Relaxed point defects in AgSrAsO4 (Cmcm)

Each is one defect in a periodic cell, named by the atoms that it adds and removes. Nearby atoms may have rearranged, and its site needn't be the most stable one. Unless it was free, the lattice is the bulk crystal's, which may come from another functional.

One interstitial As atom (Ag12As13O48Sr12, charge +3), loosely relaxed in r2SCAN:
85
Lattice="0 9.6769 0 -9.1502 4.8384 0 0 0 14.411" pbc="T T T"
Sr -9.104 14.431 0.094
O -0.25 7.143 0.264
O -2.89 2.597 0.377
O -6.482 7.328 0.752
Ag -0.006 2.997 1.439
O -4.468 10.358 1.643
As -0.049 6.246 1.688
Ag -2.671 8.099 1.673
As -3.05 1.621 1.752
O -1.255 5.034 1.758
O -4.654 5.431 1.84
O -7.679 10.341 1.804
O -7.335 4.94 1.896
O -1.666 10.293 1.872
Ag -5.815 12.692 1.898
As -6.165 6.198 1.995
O -0.372 7.307 3.005
O -3.25 2.63 3.111
O -6.327 7.047 3.444
Sr -6.012 9.514 3.457
Sr -9.094 4.862 3.64
Sr -2.945 5.037 3.617
O -3.678 8.424 3.679
O -0.179 2.439 3.805
O -6.013 11.66 4.772
Ag -2.823 1.842 5.148
Ag -0.138 6.474 5.095
O -4.782 4.563 5.22
As -9.13 8.125 5.243
As -2.997 8.263 5.187
O -7.817 9.22 5.207
O -7.496 4.275 5.444
O -1.39 4.192 5.539
O -1.724 9.322 5.537
As -6.009 3.46 5.601
Ag -6.465 6.559 5.64
O -2.717 6.688 5.694
O -4.372 8.811 6.251
O -8.793 7.028 6.538
Sr -6.583 10.346 6.965
Sr -3.187 4.644 7.162
O -5.736 12.692 7.234
O -8.815 11.78 7.324
Sr -9.071 14.299 7.311
O -2.818 2.202 7.494
As -4.117 8.221 7.935
O -5.818 7.653 8.093
Ag -9.079 7.845 8.644
O -4.46 9.873 8.627
As -0.004 6.24 8.844
O -1.481 5.392 8.878
As -3.023 10.985 8.89
O -7.453 5.519 9.005
O -4.658 5.393 9.12
O -1.73 9.905 9.092
O -7.879 9.977 9.085
As -6.029 6.337 9.366
Ag -6.156 12.83 9.352
Ag -2.435 7.715 9.668
O -0.06 7.501 10.001
O -3.484 2.142 10.263
Sr -2.925 4.553 10.816
O -6.124 7.199 10.784
Sr -6.113 9.706 10.767
O -0.346 2.748 10.877
Sr -9.119 5.116 10.99
O -6.399 12.063 11.34
O -3.075 6.939 11.584
As -0.039 3.455 12.411
O -4.345 9.354 12.417
Ag -9.083 11.504 12.377
O -4.695 4.306 12.54
O -7.751 9.2 12.511
As -6.134 3.409 12.685
O -7.426 4.531 12.684
O -1.296 4.583 12.653
As -3.103 8.212 12.711
O -1.637 9.082 12.652
Ag -3.133 1.706 12.757
Ag -6.078 6.597 13.041
O -0.036 2.192 13.541
O -6.142 12.118 14.055
O -3.484 7.457 14.175
Sr -6.095 9.668 14.342
Sr -3.041 5.009 14.369

One interstitial As atom (Ag12As13O48Sr12, charge +2, atomic moments summing to 0.9 μB), loosely relaxed in r2SCAN:
85
Lattice="0 9.6769 0 -9.1502 4.8384 0 0 0 14.411" pbc="T T T"
Sr -6.213 9.566 0.02
Sr -0.01 9.659 0.021
O -3.014 2.554 0.338
O -0.023 7.227 0.398
O -6.044 7.156 0.496
Ag -5.778 3.083 1.426
Ag -0.098 3.03 1.726
O -1.348 5.152 1.746
O -1.784 10.174 1.706
O -4.602 10.443 1.68
As -3.099 11.256 1.722
O -7.472 5.14 1.819
As -0.038 6.251 1.774
Ag -3.211 8.052 1.773
O -4.753 5.124 1.887
As -6.119 6.17 1.874
O -7.767 10.16 1.885
O -3.054 2.538 3.126
O -0.257 7.234 3.149
O -6.085 7.168 3.237
Sr -0.135 9.66 3.51
Sr -2.976 4.946 3.612
Sr -6.024 9.626 3.57
O -3.613 8.776 3.734
O -0.011 2.375 3.919
O -5.927 11.658 4.911
O -7.46 4.411 5.056
Ag -0.246 6.435 5.23
As -2.992 8.362 5.223
Ag -3.03 1.892 5.274
O -4.725 4.489 5.318
O -7.811 9.203 5.309
Ag -6.419 6.634 5.431
As -9.116 8.1 5.35
O -1.389 4.186 5.516
O -2.81 6.721 5.514
As -6.094 3.533 5.56
O -1.609 9.246 5.587
O -4.339 8.935 6.241
O -8.867 7.045 6.675
Sr -6.748 10.484 7.064
Sr -3.13 4.84 7.152
O -6.412 12.977 7.223
Sr -8.819 14.211 7.196
O -3.113 2.285 7.504
O -9.048 11.727 7.516
O -5.792 7.311 7.752
As -4.292 8.411 7.985
O -5.026 9.765 8.646
As -2.155 1.863 8.872
Ag -9.059 7.826 8.893
O -1.609 9.895 8.885
O -1.589 5.269 9.007
O -7.528 5.557 9.032
As -0.133 6.137 9.026
Ag -5.219 2.839 9.094
O -4.702 5.225 9.099
As -6.023 6.268 9.191
O -7.997 9.868 9.192
Ag -2.523 7.918 9.627
O -3.141 2.211 10.249
O -0.204 7.29 10.267
O -5.947 7.272 10.53
Sr -3.062 4.695 10.899
Sr -9.07 4.859 10.861
Sr -6.103 9.746 10.863
O -6.249 12.191 11.071
O -0.059 2.445 11.196
O -3.028 7.05 11.571
As -6.164 3.363 12.53
Ag -3.067 1.774 12.593
As -0.006 3.406 12.597
O -4.763 4.331 12.62
O -7.473 4.455 12.634
Ag -0.027 6.596 12.593
O -7.825 9.309 12.559
O -4.413 9.268 12.649
O -1.684 9.269 12.586
O -1.379 4.415 12.65
Ag -6.086 6.577 12.727
As -3.049 8.259 12.762
O -6.217 11.914 13.781
O -9.046 7.242 13.953
O -3.028 7.391 14.207
Sr -3.082 4.959 14.393

O in place of one Ag atom (Ag11As12O49Sr12, charge -1), loosely relaxed in r2SCAN:
84
Lattice="0 9.6769 0 -9.1502 4.8384 0 0 0 14.411" pbc="T T T"
Sr -2.815 4.642 0.079
Sr -6.345 9.476 0.074
Sr -0.005 0.188 0.154
O -9.132 7.575 0.211
O -3.098 2.235 0.425
O -6.04 7.075 0.431
O -9.148 12.233 0.511
O -4.64 5.111 1.805
As -6.014 6.125 1.831
Ag -2.975 7.757 1.846
O -4.511 9.947 1.796
As -3.137 10.963 1.826
O -7.367 5.083 1.897
O -1.405 5.458 1.905
As 0.001 6.41 1.899
O -1.785 9.921 1.9
O -7.747 10.291 1.906
Ag -6.19 12.596 1.85
O -3.16 2.299 3.188
O -6 7.137 3.194
O 0.001 7.411 3.273
Sr -3.002 4.737 3.619
Sr -6.144 9.575 3.617
Sr -0.002 0.188 3.666
O -0.008 2.617 3.855
O -3.059 7.181 4.157
O -6.093 12.017 4.161
As -0.002 3.441 5.301
Ag -3.109 1.771 5.436
O -4.714 4.418 5.444
Ag -6.044 6.607 5.439
Ag -0.001 6.671 5.414
O -4.434 9.257 5.444
As -6.094 3.401 5.473
O -7.445 4.452 5.455
O -1.358 4.474 5.464
As -3.056 8.238 5.472
O -7.792 9.308 5.459
O -1.706 9.29 5.456
O 0 2.316 6.581
O -3.059 7.32 6.9
O -6.094 12.163 6.902
Sr -3.024 4.88 7.238
Sr -6.127 9.722 7.234
Sr 0 9.632 7.266
O -2.965 2.432 7.673
O -0.001 7.218 7.67
O -6.185 7.274 7.674
Ag -9.146 7.992 8.57
O -4.775 5.246 8.976
As -6.137 6.276 9.041
O -4.375 10.08 8.974
As -3.013 11.11 9.041
O -7.495 5.239 9.084
O -1.381 5.299 9.121
As -0.001 6.314 9.105
Ag -2.975 7.892 9.086
O -7.773 10.135 9.118
O -1.654 10.076 9.085
Ag -6.173 12.731 9.09
O -3.074 2.38 10.447
O -6.075 7.219 10.449
O -9.148 12.2 10.441
O -9.148 7.56 10.708
Sr -3.193 4.846 10.829
Sr -5.957 9.684 10.825
Sr 0.001 0.166 10.961
O -3.086 7.279 11.254
O -6.055 12.118 11.258
As -9.147 8.421 12.145
O -1.367 4.513 12.447
O -7.791 9.378 12.437
Ag -3.219 1.703 12.634
Ag -5.939 6.54 12.638
As -6.098 3.343 12.698
O -7.447 4.395 12.712
As -3.053 8.182 12.694
O -1.708 9.241 12.709
Ag -9.149 11.64 12.724
O -4.701 4.342 12.761
O -4.452 9.176 12.757
O -9.118 7.037 13.197
O -3.003 7.098 13.986
O -6.141 11.936 13.99

O in place of one Sr atom (Ag12As12O49Sr11, charge -2), loosely relaxed in r2SCAN:
84
Lattice="0 9.6769 0 -9.1502 4.8384 0 0 0 14.411" pbc="T T T"
Sr -6.342 10.104 0.237
Ag -8.123 13.888 0.209
O -6.081 7.571 0.501
O -3.127 2.464 0.637
O -8.635 11.577 0.574
O -4.62 5.506 1.724
Ag -0.015 2.749 1.793
O -1.412 5.093 1.823
As -5.992 6.496 1.822
O -7.39 5.528 1.893
O -1.738 10.003 1.898
O -4.472 10.061 1.892
As -3.078 11.046 1.937
As -9.119 10.818 2.005
Ag -2.971 7.891 2.161
O -7.874 9.688 2.294
O -5.875 7.461 3.203
O -0.185 7.083 3.271
O -3.051 2.272 3.377
Sr -9.066 14.356 3.472
Sr -3.139 4.695 3.561
O -6.188 12.26 3.75
Sr -5.99 9.825 3.856
O -9.03 7.089 4.163
O -3.082 7.05 4.375
Ag -6.195 6.474 5.105
As -6.111 3.3 5.261
O -1.354 4.353 5.326
O -4.727 4.291 5.431
O -1.611 9.227 5.359
Ag -9.068 11.387 5.446
O -7.461 4.338 5.453
As -9.128 8.179 5.452
Ag -2.988 1.755 5.592
As -2.963 8.212 5.602
O -7.765 9.207 5.551
O -4.316 9.251 5.612
O -6.067 11.771 6.475
O -0.075 2.454 6.899
Sr -3.057 4.943 7.121
O -2.834 7.407 7.089
Sr -9.131 4.855 7.185
O -5.94 6.887 7.237
Sr -6.052 9.377 7.421
O -8.937 12.107 7.571
O -3.106 2.52 7.759
Ag -6.06 12.701 8.541
As -6.05 6.244 8.804
O -7.435 5.263 8.947
O -1.3 5.284 8.86
Ag -9.076 7.94 9.036
O -1.643 10.112 8.986
As -9.097 11.167 8.967
O -4.673 5.261 9.065
O -7.743 10.139 9.113
O -4.345 10.11 9.132
As -2.994 11.157 9.097
Ag -3.015 7.965 9.305
O -6.065 7.618 9.781
O -0.137 7.338 10.307
O -2.841 2.408 10.501
Sr -2.877 4.898 10.733
O -5.894 12.202 10.73
Sr -9.137 4.947 10.882
Sr -6.075 9.736 10.946
O -8.993 7.386 11.2
O -3.182 7.295 11.512
O -6.902 4.845 11.842
As -5.908 3.49 12.116
O -4.372 4.114 12.496
O -1.303 4.48 12.6
Ag -0.099 6.577 12.64
As -9.092 8.27 12.642
O -7.742 9.319 12.721
Ag -3.013 1.914 12.783
O -1.875 9.468 12.756
As -3.205 8.278 12.891
O -4.495 9.376 12.883
O -0.543 8.761 13.031
Ag -6.621 6.38 13.25
O -6.472 12.234 13.403
O -0.021 2.373 13.943
O -2.984 7.344 14.258
Sr -3.018 4.847 14.402

O in place of one As atom (Ag12As11O49Sr12, charge +1, atomic moments summing to 1.8 μB), loosely relaxed in r2SCAN:
84
Lattice="0 9.6769 0 -9.1502 4.8384 0 0 0 14.411" pbc="T T T"
Sr -6.115 9.59 0.017
O -3.247 2.328 0.348
O -5.839 7.126 0.374
O -9.069 12.236 0.624
O -0.067 6.599 1.737
Ag -3.026 7.812 1.713
Ag -6.174 12.632 1.725
O -4.83 4.987 1.804
O -7.529 5.376 1.772
O -2.097 5.954 1.768
As -6.037 6.2 1.779
O -7.687 9.374 1.816
O -4.133 9.77 1.794
O -1.46 10.409 1.773
As -3.02 11.097 1.754
Ag -9.027 7.813 1.872
O -8.902 12.074 2.834
O -3.197 2.421 3.111
O -5.864 7.131 3.191
Sr -9.127 4.842 3.589
Sr -6.096 9.614 3.585
Sr -3.163 4.885 3.667
O -2.877 7.42 3.911
O -6.178 12.096 3.945
O -9.108 7.289 4.075
Ag -3.123 1.819 5.327
O -1.363 4.524 5.349
As -6.166 3.345 5.368
As -0.002 3.496 5.418
O -7.511 4.4 5.377
Ag -6.069 6.586 5.38
As -2.986 8.31 5.358
O -4.4 9.258 5.412
O -7.8 9.384 5.398
O -1.656 9.379 5.405
O -4.779 4.337 5.469
Ag -9.011 11.357 6.027
O -2.932 7.224 6.659
O -6.282 11.999 6.713
O -0.001 2.588 6.844
Sr -3.033 4.806 7.23
Sr -9.138 4.99 7.186
Sr -6.086 9.598 7.236
O -3.134 2.373 7.54
O -6.048 7.167 7.562
O -0.057 7.501 8.071
Ag -2.996 7.914 8.895
Ag -6.098 12.707 8.916
O -7.452 5.223 8.989
O -4.722 5.208 9.015
O -1.365 5.237 9.04
As -6.083 6.239 8.982
O -7.79 10.101 9.014
O -4.412 10.067 9.021
O -1.691 10.127 8.969
As -3.074 11.128 8.961
Ag -0.048 3.048 9.153
As -0.007 6.259 9.239
O -3.048 2.494 10.295
O -6.102 7.27 10.323
O -0.017 7.012 10.748
Sr -0.015 9.515 10.712
Sr -3.072 4.906 10.839
Sr -6.093 9.691 10.826
O -3.063 7.359 11.168
O -6.098 12.118 11.158
O -0.002 2.299 11.346
Ag -3.083 1.825 12.491
O -7.488 4.444 12.537
Ag -6.115 6.62 12.533
As -6.15 3.385 12.556
As -0.006 3.397 12.637
O -4.784 4.41 12.601
O -1.386 4.402 12.611
As -3.028 8.321 12.558
O -7.788 9.253 12.589
O -4.42 9.297 12.637
O -1.688 9.378 12.556
Ag -0.043 6.526 12.962
O -2.899 7.313 13.931
O -6.25 12.059 13.931
O -9.147 7.372 14.102
Sr -9.111 4.965 14.299
Sr -3.153 4.777 14.363

O in place of one As atom (Ag12As11O49Sr12, charge +2, atomic moments summing to 0.9 μB), loosely relaxed in r2SCAN:
84
Lattice="0 9.6769 0 -9.1502 4.8384 0 0 0 14.411" pbc="T T T"
Sr -6.129 9.535 0.081
O -3.198 2.34 0.271
O -5.912 7.067 0.409
O -0.189 7.496 0.417
O -9.099 11.453 1.424
Ag -2.968 7.822 1.653
As -3.006 11.236 1.745
O -1.347 1.045 1.842
O -4.909 4.869 1.766
O -2.048 5.964 1.787
As -6.061 6.133 1.819
O -4.024 9.838 1.819
O -7.599 5.406 1.898
Ag -9.119 7.671 1.939
O -7.799 9.071 1.926
Ag -6.242 12.594 1.864
O -8.448 12.029 2.433
O -3.227 2.603 3.057
O -5.647 7.023 3.223
Sr -0.131 9.419 3.575
Sr -6.081 9.536 3.564
Sr -3.285 5.095 3.699
O -2.536 7.634 3.848
O -9.02 7.267 3.959
O -6.088 11.983 4.065
Ag -3.115 1.889 5.232
O -1.416 4.447 5.249
As -0.012 3.497 5.325
O -7.582 4.293 5.306
As -2.94 8.37 5.346
O -4.423 9.2 5.344
O -7.828 9.412 5.331
As -6.176 3.319 5.428
Ag -6.183 6.559 5.431
O -4.845 4.38 5.522
O -1.7 9.523 5.553
Ag -8.94 11.353 5.978
O -2.947 7.179 6.552
O -9.114 7.373 6.698
O -6.318 12.044 6.823
Sr -3.023 4.779 7.229
Sr -9.077 4.982 7.209
Sr -6.075 9.609 7.205
O -3.159 2.349 7.479
O -6.117 7.185 7.606
O -0.17 7.434 7.984
Ag -2.949 7.928 8.816
As -3.06 11.151 8.923
O -1.33 5.123 9.039
O -7.444 5.186 9.038
O -4.706 5.248 9.009
As -6.098 6.233 9.011
O -4.346 10.023 9.002
O -7.771 10.101 8.993
O -1.603 10.259 8.999
Ag -6.035 12.703 9.038
As -0.017 6.22 9.172
Ag -0.172 3.005 9.31
O -3.088 2.558 10.232
O -6.153 7.231 10.378
O -0.07 7.033 10.647
Sr -3.079 4.966 10.845
Sr -0.019 9.501 10.755
Sr -6.069 9.64 10.805
O -3.104 7.432 11.14
O -6.15 12.033 11.259
O -9.14 7.053 11.641
Ag -3.132 1.833 12.401
As -6.153 3.327 12.64
O -4.776 4.336 12.614
O -7.485 4.397 12.598
O -1.385 4.455 12.629
Ag -6.085 6.56 12.553
As -3.073 8.34 12.568
O -7.781 9.305 12.648
O -1.706 9.359 12.62
O -4.452 9.34 12.674
As -0.009 3.479 12.764
Ag -9.086 11.467 12.814
O -3.045 7.28 13.908
O -6.275 12.032 14.043
O -0.016 2.695 14.301
Sr -9.091 5.093 14.267
Sr -3.164 4.785 14.395

Ag in place of one O atom (Ag13As12O47Sr12, charge +1), loosely relaxed in r2SCAN:
84
Lattice="0 9.6769 0 -9.1502 4.8384 0 0 0 14.411" pbc="T T T"
Sr -3.133 4.735 0.029
Sr -0.027 9.602 0.005
O -3.102 2.267 0.286
O -6.133 7.312 0.553
O -0.095 7.275 0.859
Ag -8.723 7.831 1.336
Ag -3.182 7.828 1.54
O -1.342 4.867 1.699
Ag -5.943 12.776 1.72
O -7.491 5.252 1.831
O -7.757 9.939 1.775
O -4.318 9.977 1.813
As -3.071 11.134 1.761
O -4.73 5.321 1.921
As -0.07 5.969 1.95
As -6.135 6.295 1.92
O -1.535 10.355 1.993
O -3.219 2.56 3.058
O -6.254 7.261 3.309
O -0.246 6.555 3.524
Sr -8.91 13.724 3.486
Ag -0.84 2.092 3.59
Sr -6.083 9.746 3.628
Sr -2.923 5.069 3.696
O -3.138 7.525 3.768
O -6.361 12.264 3.888
As -2.999 8.385 5.224
O -1.57 9.332 5.197
As -6.119 3.452 5.346
O -4.676 4.356 5.349
Ag -3.18 1.93 5.403
O -7.436 4.548 5.414
As -9.145 8.284 5.398
O -7.765 9.329 5.373
O -4.324 9.458 5.393
Ag -6.225 6.695 5.524
O -1.335 4.538 5.589
Ag -9.134 11.326 5.977
O -2.954 7.287 6.517
O -6.163 12.061 6.654
O -8.993 7.399 6.855
Sr -0.04 0.147 7.151
Sr -6.12 9.654 7.223
Sr -3.093 4.906 7.279
O -3.027 2.46 7.612
O -5.96 7.247 7.707
O -0.032 7.516 7.962
Ag -2.95 7.935 8.801
Ag -0.024 3.152 8.923
O -7.474 5.232 8.964
O -4.45 10.131 8.974
O -1.732 10.082 8.98
O -7.778 10.22 9.043
As -3.074 11.14 8.981
Ag -6.198 12.714 8.967
O -4.765 5.169 9.08
O -1.391 5.379 9.086
As -6.098 6.237 9.069
As -0.009 6.375 9.227
O -3.062 2.452 10.354
O -6.149 7.189 10.466
O -9.128 12.053 10.691
Sr -0.019 0.053 10.777
Sr -6.093 9.647 10.792
Sr -3.077 4.875 10.859
O -0.066 2.574 11.027
O -3.068 7.342 11.075
O -6.066 12.087 11.258
Ag -3.052 1.752 12.474
As -0.017 3.419 12.485
As -3.043 8.223 12.509
As -6.144 3.425 12.6
O -7.519 4.437 12.596
O -4.798 4.476 12.648
O -4.412 9.24 12.61
O -7.79 9.26 12.629
O -1.683 9.251 12.609
O -1.37 4.447 12.663
Ag -6.178 6.627 12.716
Ag -0.088 6.6 12.914
O -9.141 7.065 13.691
O -3.01 7.149 13.837
O -6.196 12.15 14.014
Sr -6.045 9.73 14.368

Ag in place of one O atom (Ag13As12O47Sr12, charge -1), loosely relaxed in r2SCAN:
84
Lattice="0 9.6769 0 -9.1502 4.8384 0 0 0 14.411" pbc="T T T"
Sr -6.284 9.465 0.121
Sr -9.104 14.477 0.071
O -6.117 7.013 0.4
O -8.989 12.068 0.372
Ag -0.618 2.951 0.563
O -3.124 2.46 0.696
Ag -6.075 12.616 1.628
O -1.469 5.487 1.79
As -0.018 6.375 1.826
O -1.805 9.87 1.83
O -7.38 5.029 1.94
O -4.675 5.222 1.933
As -6.1 6.16 1.862
O -4.52 10.064 1.861
O -7.776 10.24 2.013
As -3.088 10.993 1.97
Ag -3.078 7.776 2.115
Ag -8.701 7.902 2.822
O -6.168 7.27 3.166
O -0.106 7.424 3.164
O -2.985 2.132 3.458
Sr -2.948 4.647 3.603
Sr -0.064 0.069 3.675
Sr -6.06 9.788 3.763
O -6.094 12.212 3.967
O -3.12 7.09 4.347
As -9.063 8.336 5.193
As -6.074 3.468 5.37
O -7.445 4.493 5.432
O -4.707 4.497 5.397
Ag -6.038 6.663 5.432
Ag -9.143 11.495 5.366
O -1.315 4.504 5.478
O -1.673 9.236 5.484
O -4.39 9.293 5.513
As -3.053 8.228 5.605
O -7.766 9.424 5.627
Ag -2.961 1.78 5.757
O -0.036 2.291 6.437
O -6.012 12.118 6.72
O -3.063 7.415 7.085
Sr -3.019 4.967 7.193
Sr -9.109 4.841 7.292
Sr -6.073 9.722 7.332
O -9.082 12.118 7.616
O -6.189 7.261 7.662
O -3.014 2.558 7.922
Ag -9.139 8.086 8.377
Ag -6.172 12.751 8.913
O -4.736 5.256 8.986
As -6.102 6.279 9.042
O -7.455 5.238 9.105
O -1.38 5.387 9.053
O -4.367 10.072 9.09
O -1.656 10.065 9.064
O -7.764 10.214 9.114
As -9.141 11.224 9.052
As -3.008 11.098 9.191
Ag -2.942 7.889 9.345
O -6.036 7.249 10.428
O -0.05 7.437 10.387
O -0.003 2.906 10.512
O -2.994 2.234 10.673
Sr -3.074 4.704 10.765
Sr -0.017 0.257 10.947
Sr -6.049 9.684 10.882
O -6.085 12.121 11.094
O -3.066 7.085 11.49
As -0.002 3.401 12.114
As -6.087 3.287 12.558
O -1.388 4.297 12.594
O -4.742 4.351 12.616
Ag -6.116 6.511 12.581
Ag -0.032 6.64 12.555
O -7.823 9.222 12.551
O -7.463 4.284 12.674
O -4.467 9.181 12.737
O -1.722 9.225 12.694
As -3.073 8.188 12.788
Ag -3.16 1.687 12.916
O -9.101 6.733 12.904
O -5.986 11.851 13.835
O -3.049 7.313 14.229
Sr -3.122 4.912 14.402

Ag in place of one O atom (Ag13As12O47Sr12, charge -3), loosely relaxed in r2SCAN:
84
Lattice="0 9.6769 0 -9.1502 4.8384 0 0 0 14.411" pbc="T T T"
O -2.458 1.751 0.14
Sr -3.079 4.392 0.126
Sr -0.299 9.751 0.071
O -9.092 12.18 0.556
O -6.386 7.438 0.686
Ag -8.852 7.804 1.28
Ag -3.176 7.77 1.497
O -7.761 10.05 1.692
O -1.427 5.313 1.772
O -4.596 5.728 1.785
O -4.395 10.183 1.821
As -9.14 11.054 1.825
As -2.882 11.093 1.831
O -7.313 5.057 1.863
O -1.848 9.505 1.914
As -6.172 6.335 1.974
Ag -5.95 12.779 2.007
O -3.686 3.066 2.066
O -9.034 11.843 3.319
Ag -1.199 2.421 3.354
O -6.345 7.163 3.444
Sr -0.006 9.328 3.554
Sr -6.034 9.657 3.559
Sr -3.122 4.901 3.662
O -3.244 7.287 3.997
O -6.084 12.009 4.345
Ag -2.963 1.736 5.237
As -0.057 3.536 5.215
O -7.747 9.344 5.341
As -3.092 8.182 5.402
O -7.521 4.449 5.488
O -4.803 4.543 5.527
O -1.589 8.982 5.483
O -4.367 9.328 5.494
As -6.123 3.46 5.6
O -1.268 4.744 5.597
Ag -6.193 6.692 5.707
Ag -9.02 11.506 5.66
O -9 7.335 6.6
O -3.227 7.145 6.743
O -6.112 12.281 7.061
Sr -0.081 0.159 7.25
Sr -6.136 9.816 7.168
Sr -3.023 4.783 7.298
O -2.941 2.367 7.649
O -0.083 7.457 7.822
O -6.125 7.432 7.931
Ag -9.095 8.087 8.604
Ag -2.972 7.93 8.775
O -7.48 5.253 9.042
O -4.42 10.101 8.992
O -7.772 10.266 9.042
O -4.75 5.259 9.085
O -1.356 5.367 9.14
As -3.054 11.124 9.056
As -6.116 6.28 9.182
As -0.011 6.427 9.162
O -1.693 10.097 9.165
Ag -6.16 12.76 9.263
O -3.164 2.452 10.423
O -9.117 12.204 10.566
O -0.064 2.812 10.738
O -6.187 7.083 10.667
Sr -6.069 9.558 10.747
Sr -3.047 4.908 10.941
O -3.127 7.348 10.899
Sr -9.095 5.078 10.955
O -6.082 11.982 11.36
As -9.079 8.295 12.298
As -3.066 8.075 12.423
Ag -3.093 1.675 12.49
O -1.694 9.081 12.535
O -7.765 9.365 12.524
O -4.817 4.48 12.609
O -4.438 9.087 12.594
As -6.119 3.37 12.685
O -7.542 4.297 12.718
O -1.327 4.348 12.69
Ag -0.053 6.671 12.78
Ag -6.167 6.549 12.965
O -8.814 6.928 13.257
O -3.06 6.833 13.571
O -5.91 12.144 14.089
Sr -5.98 9.771 14.392

Ag in place of one O atom (Ag13As12O47Sr12, charge -2, atomic moments summing to 0.5 μB), loosely relaxed in r2SCAN:
84
Lattice="0 9.6769 0 -9.1502 4.8384 0 0 0 14.411" pbc="T T T"
Sr -3.126 4.406 0.132
Sr -0.27 9.693 0.064
O -2.417 1.809 0.166
O -9.106 12.112 0.567
O -6.435 7.441 0.678
Ag -8.895 7.835 1.16
Ag -3.17 7.795 1.493
O -7.776 9.968 1.704
O -1.403 5.195 1.776
O -4.614 5.757 1.807
O -4.378 10.181 1.804
As -9.145 10.984 1.832
As -2.878 11.099 1.827
O -7.34 5.077 1.856
O -1.827 9.533 1.921
As -6.194 6.353 1.969
Ag -5.941 12.817 2.001
O -3.689 3.062 2.125
Ag -1.187 2.422 3.344
O -9.068 11.768 3.331
O -6.405 7.182 3.434
Sr -6.027 9.672 3.56
Sr -9.136 14.109 3.552
Sr -3.112 4.948 3.658
O -3.243 7.348 3.998
O -6.074 12.019 4.314
As -0.026 3.522 5.225
Ag -2.918 1.763 5.335
As -3.089 8.251 5.4
O -7.746 9.354 5.366
O -7.491 4.45 5.471
O -4.766 4.519 5.52
O -1.607 9.101 5.464
O -4.351 9.411 5.485
As -6.1 3.452 5.583
O -1.297 4.682 5.57
Ag -6.198 6.68 5.677
Ag -9.052 11.467 5.679
O -9.046 7.316 6.607
O -3.201 7.219 6.742
O -6.108 12.268 7.04
Sr -6.13 9.799 7.179
Sr -0.029 0.122 7.253
Sr -3.024 4.839 7.308
O -2.953 2.406 7.651
O -0.082 7.419 7.804
O -6.131 7.392 7.884
Ag -9.105 8.06 8.626
Ag -2.979 7.93 8.818
O -4.412 10.107 8.975
O -7.768 10.239 9.045
As -3.045 11.125 9.039
O -7.47 5.237 9.057
O -4.742 5.265 9.089
O -1.354 5.347 9.143
O -1.68 10.105 9.122
As -6.115 6.276 9.169
As -0.005 6.399 9.155
Ag -6.142 12.752 9.246
O -3.146 2.437 10.417
O -9.114 12.195 10.546
O -6.182 7.115 10.633
O -0.069 2.779 10.765
Sr -6.058 9.583 10.757
Sr -3.049 4.89 10.939
Sr -9.11 5.054 10.943
O -3.123 7.331 10.933
O -6.072 12.002 11.359
As -9.09 8.286 12.313
As -3.075 8.078 12.447
Ag -3.045 1.677 12.5
O -1.696 9.08 12.546
O -7.773 9.356 12.521
O -4.832 4.508 12.611
O -4.432 9.11 12.599
As -6.12 3.384 12.686
O -7.556 4.292 12.723
O -1.339 4.34 12.698
Ag -0.055 6.657 12.754
Ag -6.196 6.567 12.933
O -8.836 6.939 13.31
O -3.077 6.865 13.625
O -5.907 12.159 14.092
Sr -5.987 9.778 14.387

Sr in place of one Ag atom (Ag11As12O48Sr13, charge +1), loosely relaxed in r2SCAN:
84
Lattice="0 9.6769 0 -9.1502 4.8384 0 0 0 14.411" pbc="T T T"
O -2.977 2.497 0.431
O -6.169 7.329 0.427
O -9.146 11.907 0.41
Sr -0.007 2.871 1.796
O -1.345 5.04 1.798
O -4.824 5.265 1.797
O -7.617 5.436 1.797
As -0.001 6.111 1.798
As -6.15 6.333 1.798
Ag -3.101 7.918 1.796
O -7.811 9.872 1.799
O -4.329 10.11 1.799
O -1.537 10.277 1.798
As -3.001 11.177 1.801
Ag -6.048 12.753 1.792
O -2.976 2.494 3.173
O -6.17 7.328 3.169
O -9.147 11.904 3.188
Sr -3.103 4.929 3.628
Sr -0.001 9.48 3.641
Sr -6.051 9.764 3.629
O -3.038 7.372 3.954
O -6.106 12.208 3.951
O -9.148 7.114 4.167
O -1.364 4.414 5.348
Ag -3.003 1.818 5.4
As -6.092 3.44 5.392
As 0 3.383 5.443
O -7.464 4.456 5.422
O -4.739 4.48 5.41
Ag -6.148 6.652 5.396
As -3.055 8.281 5.394
O -7.784 9.25 5.354
O -4.409 9.318 5.409
O -1.685 9.3 5.424
Ag -0.002 6.57 5.487
O -3.065 7.232 6.716
O -6.08 12.069 6.715
O -0.002 2.514 6.889
Sr -3.034 4.808 7.211
Sr -9.148 4.899 7.215
Sr -6.112 9.646 7.213
O -3.05 2.375 7.629
O -6.1 7.213 7.625
O 0 7.302 7.624
O -7.43 5.171 9.004
O -4.711 5.211 9.002
O -1.375 5.306 9.002
As -6.087 6.228 9.005
As -0.001 6.32 9.005
Ag -9.146 7.94 9
Ag -3.056 7.864 9.002
O -4.434 10.047 9.005
O -1.716 10.009 9.003
O -7.777 10.145 9.003
As -3.059 11.066 9.006
Ag -6.088 12.703 8.999
O -3.048 2.372 10.386
O -6.099 7.212 10.384
O -0.001 7.303 10.385
Sr -3.034 4.807 10.793
Sr -9.149 4.901 10.79
Sr -6.115 9.647 10.794
O -9.148 7.356 11.113
O -3.065 7.232 11.29
O -6.082 12.071 11.285
Ag 0 6.57 12.523
Ag -3.004 1.819 12.618
As -6.093 3.44 12.609
O -7.464 4.456 12.583
O -4.739 4.481 12.594
Ag -6.146 6.651 12.614
As -9.149 8.223 12.56
As -3.054 8.282 12.611
O -4.409 9.32 12.597
O -1.685 9.301 12.582
O -1.365 4.413 12.656
O -7.784 9.252 12.655
O -9.149 7.113 13.835
O -6.104 12.205 14.047
O -3.038 7.372 14.051
Sr -3.102 4.93 14.378
Sr -0.001 9.48 14.366
Sr -6.051 9.763 14.38
